Relaxed point defects in Sb6O8Te (R-3)

Each is one defect in a periodic cell, named by the atoms that it adds and removes. Nearby atoms may have rearranged, and its site needn't be the most stable one. Unless it was free, the lattice is the bulk crystal's, which may come from another functional.

One O vacancy (O31Sb24Te4, charge +2), loosely relaxed in r2SCAN:
59
Lattice="-6.7492 -3.8967 7.5156 0 7.7934 7.5156 -6.7492 3.8967 -7.5156" pbc="T T T"
Te -6.758 3.893 -7.424
O -5.786 2.508 -4.37
O -8.428 3.756 -4.368
O -6.029 5.411 -4.369
Sb -5.515 1.899 -2.389
Sb -9.08 3.814 -2.388
Sb -5.641 5.951 -2.386
O -3.398 1.878 -2.255
O -10.166 2.003 -2.253
O -6.672 7.802 -2.247
Te -6.867 -0.028 0.085
Te -3.284 5.742 0.074
Te -10.07 5.973 0.081
Sb -4.421 -0.122 2.337
Sb -11.389 3.896 2.336
Sb -4.424 7.929 2.333
Sb -11.244 -0.068 2.38
Sb -7.949 1.639 2.403
Sb -1.064 1.991 2.381
Sb -4.183 3.975 2.397
Sb -8.101 6.074 2.407
Sb -7.93 9.777 2.371
O -5.78 -1.343 3.148
O -6.077 1.676 3.077
O -9.002 4.431 3.078
O -5.175 5.567 3.065
O -11.775 5.679 3.145
O -2.691 7.35 3.14
O -8.386 -0.2 3.169
O -2.382 4.526 3.172
O -9.481 7.359 3.177
O -4.073 0.478 4.312
O -11.041 3.281 4.302
O -5.114 7.911 4.304
O -10.851 0.346 4.406
O -8.481 1.958 4.436
O -1.615 2.113 4.408
O -4.202 3.353 4.438
O -7.55 6.364 4.441
O -7.763 9.219 4.403
O -6.746 3.889 4.926
Sb -5.628 2.088 5.022
Sb -8.861 3.825 5.021
Sb -5.742 5.743 5.01
Sb -5.564 -1.951 5.133
Sb -12.396 5.782 5.131
Sb -2.279 7.842 5.128
Sb -9.107 -0.126 5.248
Sb -2.089 3.854 5.256
Sb -9.043 7.95 5.251
O -6.751 -0.002 9.779
O -3.37 5.838 9.77
O -10.115 5.85 9.771
Sb -7.757 1.894 9.874
Sb -4.507 4.03 9.87
Sb -7.971 5.777 9.863
O -7.43 2.362 11.884
O -5.075 4.066 11.884
O -7.726 5.25 11.878

One Te vacancy (O32Sb24Te3, charge +2), loosely relaxed in r2SCAN:
59
Lattice="-6.7492 -3.8967 7.5156 0 7.7934 7.5156 -6.7492 3.8967 -7.5156" pbc="T T T"
O -5.71 2.476 -4.386
O -8.481 3.697 -4.394
O -6.038 5.487 -4.391
Sb -5.595 1.944 -2.398
Sb -9.013 3.854 -2.409
Sb -5.634 5.879 -2.4
O -10.007 1.942 -2.271
O -3.442 2.035 -2.272
O -6.792 7.699 -2.293
O -6.75 3.888 2.245
Sb -7.812 2.052 2.348
Sb -4.609 3.903 2.344
Sb -7.808 5.729 2.348
Sb -11.069 -0.228 2.387
Sb -4.519 -0.028 2.398
Sb -1.008 2.212 2.379
Sb -11.261 3.931 2.403
Sb -4.477 7.813 2.399
Sb -8.177 9.681 2.386
O -8.53 -0.151 3.061
O -2.378 4.387 3.065
O -9.361 7.465 3.061
O -5.824 -1.302 3.232
O -6.065 1.514 3.151
O -9.153 4.492 3.153
O -11.712 5.692 3.244
O -5.052 5.675 3.152
O -2.727 7.299 3.227
O -10.776 0.492 4.276
O -1.787 2.096 4.265
O -4.348 3.29 4.347
O -7.677 9.082 4.275
O -4.138 0.308 4.444
O -8.446 2.115 4.353
O -11.121 3.396 4.437
O -7.432 6.27 4.353
O -4.972 7.939 4.448
Sb -5.318 -1.887 5.13
Sb -9.028 -0.033 5.102
Sb -2.239 3.856 5.108
Sb -12.495 5.584 5.129
Sb -8.977 7.805 5.109
Sb -2.446 8.015 5.118
Sb -5.695 2.059 5.159
Sb -8.892 3.885 5.166
Sb -5.684 5.74 5.163
O -6.749 3.899 5.274
Te -3.373 1.946 7.492
Te -10.125 1.952 7.503
Te -6.757 7.777 7.498
O -6.708 0.093 9.799
O -10.068 5.754 9.782
O -3.491 5.839 9.791
Sb -7.867 1.906 9.906
Sb -4.483 3.928 9.914
Sb -7.913 5.842 9.909
O -7.459 2.31 11.892
O -5.02 4.095 11.896
O -7.808 5.321 11.897

One Te vacancy (O32Sb24Te3, charge -2), loosely relaxed in r2SCAN:
59
Lattice="-6.7492 -3.8967 7.5156 0 7.7934 7.5156 -6.7492 3.8967 -7.5156" pbc="T T T"
O -6.032 5.31 -4.755
O -5.806 2.542 -4.207
O -8.44 3.767 -4.214
Sb -6.053 6.166 -2.386
Sb -5.506 1.908 -2.253
Sb -9.104 3.585 -2.294
O -10.105 1.83 -2.192
O -3.591 2.25 -1.922
O -6.865 7.951 -1.571
Te -3.709 5.986 -0.235
Sb -0.987 2.189 2.118
Sb -11.425 3.938 2.216
O -6.825 3.792 2.335
Sb -4.597 3.904 2.274
Sb -7.784 5.635 2.348
Sb -4.525 -0.127 2.447
Sb -8.099 9.823 2.422
Sb -11.31 -0.07 2.481
Sb -7.829 1.878 2.5
Sb -4.417 7.83 2.495
O -2.498 4.411 2.681
O -11.743 5.789 2.75
O -2.598 7.206 2.917
O -9.389 7.37 2.981
O -5.076 5.682 3.082
O -6.044 1.407 3.163
O -9.175 4.507 3.204
O -5.794 -1.39 3.265
O -8.399 -0.243 3.322
O -1.153 2.655 4.093
O -10.781 0.638 4.237
O -4.327 3.251 4.166
O -11.647 3.519 4.158
O -7.399 6.237 4.313
O -7.795 9.051 4.251
O -4.039 0.407 4.419
O -8.437 2.176 4.401
O -5.003 7.918 4.467
Sb -1.952 4.354 4.95
Sb -9.057 7.73 5.018
Sb -5.649 -2.101 5.169
Sb -5.494 2.024 5.165
Sb -8.723 3.985 5.16
Sb -5.601 5.835 5.191
Sb -12.56 5.926 5.237
Sb -9.222 -0.008 5.31
O -6.684 3.939 5.375
Sb -1.132 7.701 6.36
Te -3.193 2.256 7.229
Te -6.937 7.446 7.449
O -6.682 -0.065 9.207
Sb -8.1 1.997 9.516
Sb -4.469 3.782 9.737
O -3.366 5.892 9.837
O -10.14 5.762 10.147
Sb -8.111 5.661 10.226
O -7.337 1.684 11.42
O -5.161 3.974 11.77
O -7.67 5.155 12.24

One Te vacancy (O32Sb24Te3, charge -1, atomic moments summing to 0.5 μB), loosely relaxed in r2SCAN:
59
Lattice="-6.7492 -3.8967 7.5156 0 7.7934 7.5156 -6.7492 3.8967 -7.5156" pbc="T T T"
O -6.019 5.38 -4.672
O -8.495 3.75 -4.29
O -5.832 2.56 -4.227
Sb -6.005 6.077 -2.437
Sb -5.496 1.931 -2.253
Sb -9.095 3.591 -2.327
O -10.142 1.856 -2.197
O -3.57 2.247 -1.97
O -6.841 7.897 -1.663
Te -3.659 5.907 -0.215
Sb -0.982 2.219 2.151
Sb -11.382 3.962 2.241
O -6.805 3.812 2.327
Sb -4.63 3.887 2.303
Sb -7.781 5.663 2.339
Sb -8.115 9.775 2.426
Sb -11.288 -0.101 2.471
Sb -4.516 -0.111 2.463
Sb -7.836 1.878 2.491
Sb -4.43 7.82 2.47
O -2.467 4.4 2.739
O -11.73 5.789 2.918
O -2.588 7.248 2.893
O -9.362 7.391 2.977
O -5.056 5.684 3.105
O -6.041 1.431 3.181
O -9.157 4.52 3.209
O -5.788 -1.366 3.3
O -8.429 -0.219 3.268
O -1.247 2.542 4.124
O -10.781 0.64 4.225
O -4.319 3.257 4.213
O -11.628 3.567 4.214
O -7.403 6.256 4.337
O -7.833 9.104 4.292
O -4.051 0.408 4.432
O -8.421 2.181 4.404
O -5.025 7.935 4.442
Sb -1.977 4.262 4.951
Sb -9.038 7.714 5.037
Sb -12.439 5.757 5.093
Sb -5.581 -2.121 5.152
Sb -5.529 2.042 5.169
Sb -8.698 3.985 5.167
Sb -5.584 5.874 5.19
Sb -9.209 -0.007 5.3
O -6.667 3.947 5.351
Sb -1.341 7.66 6.125
Te -3.226 2.14 7.336
Te -6.923 7.541 7.453
O -6.687 0.002 9.341
Sb -8.08 1.99 9.545
Sb -4.454 3.838 9.758
O -3.408 5.852 9.808
O -10.167 5.784 10.098
Sb -8.128 5.683 10.177
O -7.406 1.781 11.508
O -5.086 3.976 11.775
O -7.679 5.138 12.151

One Te vacancy (O32Sb24Te3, charge -3, atomic moments summing to 0.5 μB), loosely relaxed in r2SCAN:
59
Lattice="-6.7492 -3.8967 7.5156 0 7.7934 7.5156 -6.7492 3.8967 -7.5156" pbc="T T T"
O -5.92 2.414 -4.599
O -8.556 3.633 -4.465
O -6.15 5.24 -4.458
Sb -9.052 3.57 -2.465
Sb -6.234 6.002 -2.43
O -10.125 1.918 -2.157
Sb -5.562 1.888 -2.042
O -6.807 7.869 -1.533
O -3.723 2.21 -1.272
Te -3.486 5.834 -0.147
Te -10.105 5.706 -0.049
Sb -0.9 1.985 1.873
Sb -11.36 3.903 2.072
O -6.684 4.02 2.235
Sb -4.404 -0.192 2.277
Sb -4.582 3.909 2.341
Sb -7.747 5.748 2.346
Sb -7.867 9.712 2.292
Sb -7.908 1.893 2.424
Sb -11.342 -0.086 2.452
Sb -4.423 7.981 2.544
O -8.483 -0.002 2.844
O -11.787 5.654 2.93
O -5.88 -1.308 2.993
O -2.487 4.546 2.954
O -6.054 1.542 3.075
O -9.561 7.361 3.139
O -9.088 4.548 3.179
O -4.959 5.729 3.167
O -11.798 3.504 4.222
O -10.894 0.306 4.348
O -4.019 0.423 4.279
O -1.306 2.536 4.29
O -4.318 3.277 4.283
O -7.364 6.243 4.341
O -7.839 9.13 4.296
O -8.479 2.186 4.351
O -4.907 8.03 4.49
Sb -6.026 -2.017 5.003
Sb -5.49 1.877 5.022
Sb -1.979 4.27 5.025
Sb -12.304 5.397 4.967
Sb -8.655 3.998 5.094
Sb -5.583 5.764 5.128
Sb -9.193 7.911 5.072
O -6.658 3.928 5.33
Sb -9.381 -0.188 5.535
Sb -0.134 7.798 7.361
Te -6.708 7.85 7.361
O -6.572 -0.215 9.08
Sb -8.095 2.051 9.675
O -3.484 5.778 9.662
Sb -4.547 3.962 9.83
Sb -8.1 5.9 9.927
O -10.185 5.89 10.112
O -9.296 3.497 10.321
O -7.392 1.769 11.702
O -5.241 4.111 11.744
O -7.864 5.412 11.815

One Sb vacancy (O32Sb23Te4, charge -3), loosely relaxed in r2SCAN:
59
Lattice="-6.7492 -3.8967 7.5156 0 7.7934 7.5156 -6.7492 3.8967 -7.5156" pbc="T T T"
Te -6.716 3.909 -7.343
O -8.488 3.672 -4.35
O -5.755 2.521 -4.288
O -6.063 5.367 -4.285
O -6.712 7.791 -2.559
Sb -9.005 3.995 -2.426
Sb -5.54 5.922 -2.351
O -10.152 1.878 -2.281
Sb -5.562 1.899 -2.304
O -3.449 1.993 -2.228
Sb -11.34 3.926 2.223
O -6.779 3.919 2.18
Sb -0.96 2.193 2.266
Sb -4.459 -0.115 2.395
Sb -11.323 -0.012 2.398
Sb -7.801 2.167 2.359
Sb -4.192 3.99 2.406
Sb -7.749 5.722 2.355
Sb -4.514 7.901 2.361
Sb -8.04 9.699 2.406
O -2.298 4.27 3.081
O -9.117 4.53 3.138
O -11.863 5.683 3.08
O -5.711 -1.395 3.217
O -8.604 -0.351 3.238
O -6.11 1.506 3.155
O -4.884 5.7 3.174
O -9.483 7.409 3.181
O -2.687 7.724 3.202
O -8.431 2.154 4.336
O -7.382 6.276 4.319
O -4.085 0.424 4.407
O -1.679 2.038 4.442
O -11.03 3.334 4.352
O -4.352 3.309 4.364
O -5.108 7.929 4.427
O -7.73 9.122 4.398
O -10.868 0.503 4.482
O -0.854 6.277 4.661
Sb -2.016 3.963 5.019
Sb -12.485 5.774 5.023
Sb -5.495 -1.964 5.143
Sb -5.734 2.109 5.099
Sb -8.976 3.911 5.113
Sb -5.647 5.786 5.147
Sb -9.086 7.892 5.149
Sb -9.114 -0.183 5.166
Sb -2.208 7.729 5.184
O -6.759 3.932 5.257
Te -6.711 7.698 7.538
Te -3.405 2.02 7.598
Te -10.026 2.187 7.621
O -6.535 -0.194 9.327
O -10.265 5.848 9.472
O -3.386 5.825 9.646
Sb -4.508 3.929 9.881
Sb -8.26 5.622 9.977
O -5.158 3.997 11.904
O -7.728 5.243 12.021

One Sb vacancy (O32Sb23Te4, charge -2, atomic moments summing to 0.7 μB), loosely relaxed in r2SCAN:
59
Lattice="-6.7492 -3.8967 7.5156 0 7.7934 7.5156 -6.7492 3.8967 -7.5156" pbc="T T T"
O -8.416 3.713 -4.371
O -5.706 2.488 -4.283
O -6.034 5.277 -4.268
O -6.663 7.804 -2.57
Sb -8.998 4.052 -2.453
Sb -5.481 5.9 -2.383
Sb -5.596 1.879 -2.304
O -10.196 1.86 -2.248
O -3.493 1.966 -2.192
Te -13.427 0.085 0.179
O -6.849 3.884 2.117
Sb -0.837 2.063 2.188
Sb -7.827 2.131 2.318
Sb -11.269 4.069 2.278
Sb -7.733 5.697 2.315
Sb -4.519 7.866 2.329
Sb -11.239 -0.065 2.426
Sb -4.526 -0.043 2.381
Sb -8.054 9.703 2.422
Sb -4.083 4.011 2.466
O -6.116 1.478 3.098
O -9.181 4.578 3.105
O -11.932 5.727 3.116
O -4.932 5.695 3.128
O -5.695 -1.425 3.201
O -8.658 -0.422 3.246
O -2.284 4.434 3.196
O -9.538 7.482 3.17
O -2.714 7.712 3.242
O -11.006 3.297 4.218
O -8.385 2.175 4.291
O -7.401 6.245 4.265
O -4.085 0.424 4.37
O -4.364 3.298 4.369
O -5.153 7.903 4.426
O -7.765 9.128 4.388
O -10.826 0.5 4.506
O -1.657 2.042 4.483
O -0.884 6.263 4.818
Sb -5.781 2.113 5.064
Sb -8.908 3.927 5.106
Sb -1.936 3.955 5.068
Sb -12.493 5.804 5.054
Sb -5.654 5.849 5.126
Sb -9.143 7.904 5.135
Sb -5.506 -1.916 5.177
Sb -9.108 -0.27 5.188
O -6.775 3.936 5.246
Sb -2.249 7.722 5.234
Te -6.754 7.622 7.537
Te -3.509 1.952 7.606
Te -9.938 2.245 7.622
O -6.375 -0.323 9.264
O -10.251 5.793 9.41
O -3.384 5.881 9.663
Sb -4.554 4.112 9.922
Sb -8.272 5.542 9.999
O -5.232 4.037 11.909
O -7.78 5.247 12.073

One interstitial O atom (O33Sb24Te4, charge -2), loosely relaxed in r2SCAN:
61
Lattice="-6.7492 -3.8967 7.5156 0 7.7934 7.5156 -6.7492 3.8967 -7.5156" pbc="T T T"
O -6.053 5.434 -4.457
O -5.83 2.489 -4.363
O -8.416 3.733 -4.348
Sb -5.539 1.947 -2.427
Sb -9.022 3.79 -2.362
Sb -5.668 5.993 -2.423
O -3.402 1.949 -2.272
O -6.739 7.818 -2.255
O -10.128 1.953 -2.18
Te -0.167 0.11 -0.105
Te -9.964 5.94 -0.115
O -10.133 1.963 2.061
Sb -11.299 0.182 2.292
Sb -7.957 1.835 2.295
Sb -1.116 2.129 2.344
Sb -11.086 3.878 2.291
O -6.735 3.953 2.254
Sb -4.455 -0.082 2.409
Sb -4.658 3.907 2.36
Sb -7.73 5.739 2.353
Sb -4.405 7.931 2.352
Sb -7.93 9.762 2.411
O -8.439 -0.167 3.053
O -9.146 4.473 3.065
O -2.44 4.475 3.103
O -5.058 5.709 3.097
O -2.658 7.342 3.103
O -5.775 -1.352 3.164
O -5.997 1.505 3.157
O -11.824 5.76 3.161
O -9.441 7.361 3.168
O -10.86 0.416 4.306
O -8.416 2.082 4.297
O -1.663 2.136 4.342
O -4.335 3.301 4.34
O -11.095 3.364 4.308
O -7.443 6.217 4.346
O -5.086 7.943 4.335
O -4.031 0.405 4.385
O -7.758 9.129 4.385
Sb -5.536 -1.911 5.149
Sb -9.102 -0.126 5.084
Sb -5.673 2.017 5.099
Sb -8.86 3.854 5.098
Sb -2.203 3.895 5.137
Sb -12.419 5.76 5.096
Sb -5.652 5.788 5.136
Sb -2.275 7.83 5.126
Sb -9.081 7.864 5.148
O -6.738 3.871 5.266
Te -10.104 1.941 7.386
Te -6.742 7.588 7.397
O -10.062 5.772 9.74
O -6.833 -0.02 9.766
Sb -8.029 5.771 9.849
O -3.373 5.844 9.822
Sb -7.81 1.804 9.878
Sb -4.456 3.964 9.936
O -7.455 2.39 11.867
O -5.081 4.109 11.907
O -7.763 5.28 11.853

One interstitial O atom (O33Sb24Te4, charge -1, atomic moments summing to 0.7 μB), loosely relaxed in r2SCAN:
61
Lattice="-6.7492 -3.8967 7.5156 0 7.7934 7.5156 -6.7492 3.8967 -7.5156" pbc="T T T"
O -6.027 5.447 -4.476
O -5.777 2.492 -4.408
O -8.417 3.716 -4.355
Sb -5.512 1.982 -2.446
Sb -9.012 3.785 -2.373
Sb -5.677 5.984 -2.443
O -3.39 1.943 -2.273
O -6.722 7.814 -2.317
O -10.13 1.955 -2.233
Te -3.422 5.766 -0.094
Te -6.807 0.042 0.011
Te -9.982 5.911 -0.042
O -9.879 1.993 1.995
O -6.846 3.874 2.233
Sb -11.255 0.119 2.293
Sb -7.894 1.808 2.34
Sb -1.098 2.107 2.318
Sb -11.062 3.89 2.302
Sb -7.797 5.739 2.349
Sb -4.411 -0.093 2.425
Sb -4.708 3.843 2.405
Sb -4.417 8.019 2.36
Sb -7.959 9.741 2.384
O -8.379 -0.163 3.104
O -9.196 4.51 3.122
O -2.482 4.5 3.122
O -11.814 5.726 3.125
O -9.445 7.374 3.143
O -2.681 7.4 3.082
O -5.758 -1.349 3.163
O -5.974 1.544 3.201
O -5.137 5.632 3.16
O -10.828 0.407 4.287
O -8.381 2.074 4.331
O -1.663 2.125 4.329
O -11.052 3.321 4.32
O -5.11 7.96 4.329
O -4.027 0.419 4.402
O -4.335 3.318 4.41
O -7.502 6.236 4.378
O -7.752 9.142 4.369
Sb -5.54 -1.934 5.142
Sb -9.091 -0.126 5.124
Sb -8.906 3.819 5.121
Sb -2.175 3.894 5.105
Sb -12.426 5.771 5.07
Sb -5.72 5.765 5.105
Sb -2.267 7.808 5.109
Sb -9.094 7.882 5.121
Sb -5.673 2.026 5.156
O -6.737 3.885 5.266
Te -0.147 7.844 7.413
O -6.879 -0.011 9.712
O -10.064 5.859 9.743
Sb -7.849 1.786 9.825
O -3.372 5.836 9.782
Sb -4.469 3.95 9.898
Sb -7.994 5.794 9.866
O -7.463 2.383 11.829
O -5.071 4.085 11.887
O -7.743 5.263 11.852

One interstitial Te atom (O32Sb24Te5, charge -2), loosely relaxed in r2SCAN:
61
Lattice="-6.7492 -3.8967 7.5156 0 7.7934 7.5156 -6.7492 3.8967 -7.5156" pbc="T T T"
O -8.525 3.701 -4.432
O -5.888 2.48 -4.302
O -6.092 5.432 -4.349
O -10.127 1.955 -3.063
Sb -9.043 3.638 -2.417
Sb -5.676 5.959 -2.36
Sb -5.753 1.868 -2.323
O -6.727 7.746 -2.152
O -3.337 1.981 -2.122
Te -10.145 1.971 0.016
Te -3.369 5.8 0.047
Sb -4.522 -0.191 2.101
Sb -8.031 9.852 2.099
O -6.695 3.874 2.319
Sb -11.328 -0.122 2.449
Sb -7.737 1.922 2.444
Sb -1.093 2.162 2.438
Sb -4.563 3.867 2.419
Sb -11.305 4.051 2.446
Sb -7.708 5.716 2.445
Sb -4.48 7.873 2.424
O -5.702 -1.431 3.097
O -5.042 5.667 3.144
O -2.698 7.345 3.146
O -9.417 7.487 3.088
O -8.403 -0.199 3.169
O -5.966 1.456 3.226
O -9.125 4.517 3.177
O -2.405 4.505 3.156
O -11.78 5.812 3.246
O -10.804 0.422 4.364
O -8.475 2.107 4.357
O -1.72 2.187 4.366
O -11.083 3.29 4.36
O -4.412 3.372 4.425
O -7.366 6.243 4.367
O -4.998 7.98 4.411
O -4.098 0.464 4.678
O -7.682 9.162 4.662
Sb -5.373 -1.85 5.132
Sb -9.211 7.961 5.095
Sb -9.069 -0.121 5.176
Sb -5.509 1.879 5.194
Sb -8.886 3.871 5.162
Sb -2.011 3.994 5.172
Sb -5.655 5.568 5.166
Sb -12.381 5.994 5.207
Sb -2.449 7.936 5.178
O -6.805 3.895 5.358
Te -3.35 2.217 7.583
Te -6.524 7.642 7.58
Te -0.249 7.704 7.581
O -3.383 5.846 9.069
Sb -4.341 3.994 9.623
O -6.768 0.065 9.842
Sb -7.834 1.919 9.942
O -10.155 5.801 9.863
Sb -8.031 5.777 9.96
O -7.469 2.3 11.95
O -7.785 5.193 11.877
O -5.086 4.021 12.214

One interstitial Te atom (O32Sb24Te5, charge -1, atomic moments summing to 0.7 μB), relaxed in r2SCAN:
61
Lattice="-6.7492 -3.8967 7.5156 0 7.7934 7.5156 -6.7492 3.8967 -7.5156" pbc="T T T"
O -6.07 5.419 -4.378
O -5.82 2.443 -4.32
O -8.451 3.688 -4.345
O -10.123 1.951 -2.755
Sb -9.063 3.76 -2.387
Sb -5.628 5.946 -2.399
Sb -5.636 1.889 -2.335
O -3.386 1.982 -2.261
O -6.714 7.787 -2.271
Te -6.536 -0.046 0.13
Te -10.141 1.962 0.147
Te -3.39 5.821 0.066
Te -6.89 11.541 0.129
O -6.727 3.887 2.223
Sb -4.44 -0.1 2.313
Sb -7.998 9.739 2.308
Sb -11.346 -0.102 2.359
Sb -7.739 1.908 2.362
Sb -1.076 2.1 2.388
Sb -4.6 3.868 2.401
Sb -11.291 4.045 2.356
Sb -7.766 5.727 2.397
Sb -4.472 7.906 2.412
O -8.408 -0.172 3.144
O -5.721 -1.366 3.18
O -5.967 1.523 3.213
O -9.145 4.5 3.151
O -2.379 4.491 3.168
O -5.06 5.653 3.168
O -11.847 5.77 3.209
O -9.457 7.429 3.175
O -2.705 7.374 3.17
O -10.845 0.448 4.343
O -8.471 2.067 4.347
O -11.059 3.313 4.336
O -1.701 2.132 4.361
O -4.363 3.369 4.431
O -7.427 6.252 4.372
O -5.023 7.937 4.426
O -4.102 0.479 4.531
O -7.661 9.158 4.519
Sb -5.476 -1.939 5.143
Sb -9.09 -0.059 5.127
Sb -8.917 3.837 5.121
Sb -2.048 3.94 5.141
Sb -5.688 5.629 5.139
Sb -9.084 7.919 5.129
Sb -2.389 7.942 5.143
Sb -5.569 1.966 5.184
O -6.779 3.863 5.243
Sb -12.42 5.885 5.185
Te -3.427 2.175 7.651
O -3.38 5.848 9.441
O -6.756 0.026 9.745
Sb -4.445 4.008 9.825
O -10.131 5.825 9.754
Sb -7.81 1.883 9.924
Sb -8.009 5.82 9.91
O -7.488 2.337 11.947
O -7.745 5.243 11.874
O -5.102 4.003 12.049

One interstitial Sb atom (O32Sb25Te4, charge +5), loosely relaxed in r2SCAN:
61
Lattice="-6.7492 -3.8967 7.5156 0 7.7934 7.5156 -6.7492 3.8967 -7.5156" pbc="T T T"
Te -6.733 3.855 -7.421
O -5.656 2.415 -4.44
O -8.308 3.665 -4.232
O -6.091 5.518 -3.847
O -3.327 1.845 -2.484
Sb -5.425 1.947 -2.495
O -6.97 7.994 -2.407
Sb -9.092 3.543 -2.122
O -10.096 1.783 -1.937
Sb -6.257 6.199 -1.924
Te -6.744 -0.022 0.074
Te -10.041 5.683 0.066
Sb -11.188 -0.578 1.757
O -6.644 3.904 2.1
Sb -4.593 7.726 2.092
Sb -7.712 2.184 2.288
Sb -4.602 3.821 2.275
Sb -7.861 5.842 2.406
Sb -4.401 -0.099 2.496
Sb -8.014 9.598 2.483
Sb -1.074 1.618 2.678
O -5.804 -1.381 3.148
O -8.554 -0.355 3.088
O -2.215 4.32 3.081
O -11.626 5.659 3.136
O -2.764 7.467 3.083
O -6.068 1.487 3.204
O -8.976 4.44 3.198
O -4.859 5.587 3.161
O -9.323 7.38 3.165
Sb -10.622 2.034 3.555
O -4.207 3.101 4.236
O -8.588 2.202 4.326
O -7.378 6.161 4.444
O -5.099 7.865 4.394
O -4.021 0.229 4.462
O -7.736 9.134 4.452
O -10.679 0.431 4.712
O -1.666 2.048 4.661
Sb -2.405 3.884 5.047
Sb -12.471 5.796 4.956
Sb -2.25 7.854 5.049
Sb -8.887 -0.39 5.072
Sb -5.628 1.988 5.142
O -11.238 3.158 5.07
O -6.563 3.806 5.142
Sb -5.493 5.938 5.098
Sb -8.537 4.128 5.164
Sb -5.616 -2.054 5.27
Sb -9.003 7.808 5.291
Te -9.888 2.141 7.622
O -6.776 1.715 8.701
O -10.36 5.501 8.886
Sb -5.236 0.559 9.121
Sb -7.591 5.956 9.702
Sb -8.318 2.085 9.811
Sb -4.382 3.986 9.962
O -3.347 5.852 10.012
O -7.419 2.586 11.513
O -5.028 4.047 11.895
O -7.627 5.301 12.075

One interstitial Sb atom (O32Sb25Te4, charge +3), loosely relaxed in r2SCAN:
61
Lattice="-6.7492 -3.8967 7.5156 0 7.7934 7.5156 -6.7492 3.8967 -7.5156" pbc="T T T"
O -8.377 3.795 -4.719
O -5.994 5.491 -4.276
O -5.784 2.56 -4.238
Sb -8.861 3.908 -2.654
Sb -5.439 1.936 -2.342
O -3.351 1.928 -2.303
Sb -5.64 5.906 -2.272
O -6.742 7.768 -2.296
O -10.123 1.941 -1.927
Te -7.546 0.249 -0.012
Te -12.898 0.501 -0.01
Sb -10.114 1.931 0.041
Te -9.935 5.041 0.004
Te -3.367 5.848 0.196
Sb -7.814 5.605 2.244
Sb -4.444 -0.116 2.269
Sb -0.935 2.081 2.252
O -6.675 3.828 2.279
Sb -8.007 9.714 2.255
Sb -4.508 3.889 2.441
Sb -4.483 7.818 2.437
Sb -11.153 -0.108 2.546
Sb -7.827 2.082 2.548
Sb -11.363 3.849 2.54
O -5.863 -1.389 2.804
O -9.368 7.279 2.786
O -8.517 -0.188 3.24
O -9.07 4.378 3.242
O -6.071 1.468 3.264
O -2.378 4.5 3.269
O -5.012 5.641 3.274
O -11.735 5.671 3.261
O -2.708 7.352 3.26
O -3.955 0.286 4.161
O -7.89 9.112 4.152
O -1.695 2.045 4.291
O -7.468 6.286 4.297
O -4.286 3.29 4.474
O -5.086 7.901 4.488
O -10.852 0.416 4.581
O -8.414 2.049 4.582
O -11.05 3.339 4.574
Sb -5.717 -1.877 4.877
Sb -9.022 7.637 4.865
Sb -2.221 7.893 5.15
Sb -9.028 -0.09 5.238
Sb -5.695 2.08 5.17
Sb -2.135 3.788 5.157
Sb -8.901 3.875 5.248
O -6.734 3.899 5.219
Sb -12.445 5.684 5.174
Sb -5.733 5.794 5.157
O -6.719 0.06 9.805
Sb -4.442 3.976 9.784
O -10.194 5.802 9.79
O -3.376 5.828 9.759
Sb -8.088 5.899 9.773
Sb -7.844 1.907 9.958
O -5.019 4.193 11.679
O -7.676 5.258 11.813
O -7.458 2.389 11.999

One interstitial Sb atom (O32Sb25Te4, charge +4, atomic moments summing to 0.7 μB), loosely relaxed in r2SCAN:
61
Lattice="-6.7492 -3.8967 7.5156 0 7.7934 7.5156 -6.7492 3.8967 -7.5156" pbc="T T T"
O -5.689 2.417 -4.429
O -8.289 3.721 -4.222
O -6.068 5.605 -4.056
O -3.361 1.832 -2.48
Sb -5.45 1.928 -2.478
O -6.878 7.996 -2.365
Sb -9.099 3.649 -2.192
Sb -6.112 6.183 -2.087
O -10.137 1.881 -2.03
Te -6.727 -0.039 0.14
Te -6.727 11.599 0.073
Sb -11.212 -0.648 1.739
Sb -11.637 4.335 1.774
O -6.638 3.929 2.07
Sb -7.624 2.166 2.206
Sb -4.551 7.658 2.174
Sb -4.495 3.878 2.314
Sb -7.815 5.802 2.418
Sb -4.443 -0.025 2.454
Sb -8.021 9.647 2.476
Sb -1.105 1.705 2.585
O -8.588 -0.339 3.139
O -2.336 4.472 3.105
O -11.741 5.815 3.086
O -2.777 7.386 3.127
O -5.811 -1.324 3.195
O -6.018 1.518 3.189
O -9.052 4.484 3.185
O -4.967 5.607 3.186
O -9.376 7.442 3.178
Sb -10.508 1.9 3.407
O -8.566 2.179 4.304
O -4.216 3.2 4.319
O -7.436 6.206 4.447
O -5.14 7.853 4.417
O -4.048 0.327 4.453
O -7.77 9.197 4.461
O -1.63 2.116 4.58
O -10.721 0.435 4.733
O -11.157 3.189 4.781
Sb -12.429 5.842 5.012
Sb -2.258 7.794 5.033
Sb -8.938 -0.408 5.128
O -6.628 3.844 5.132
Sb -2.32 3.958 5.054
Sb -5.575 5.897 5.132
Sb -5.618 2.031 5.156
Sb -8.651 4.05 5.152
Sb -9.06 7.862 5.218
Sb -5.587 -1.977 5.251
Te -3.366 2.056 7.545
Te -10.003 1.995 7.665
O -10.277 5.47 8.979
O -6.826 0.552 9.065
Sb -8.041 2.039 9.751
Sb -7.665 5.907 9.83
Sb -4.421 4.061 9.948
O -3.36 5.923 9.958
O -7.426 2.527 11.706
O -5.034 4.095 11.924
O -7.657 5.289 12.011
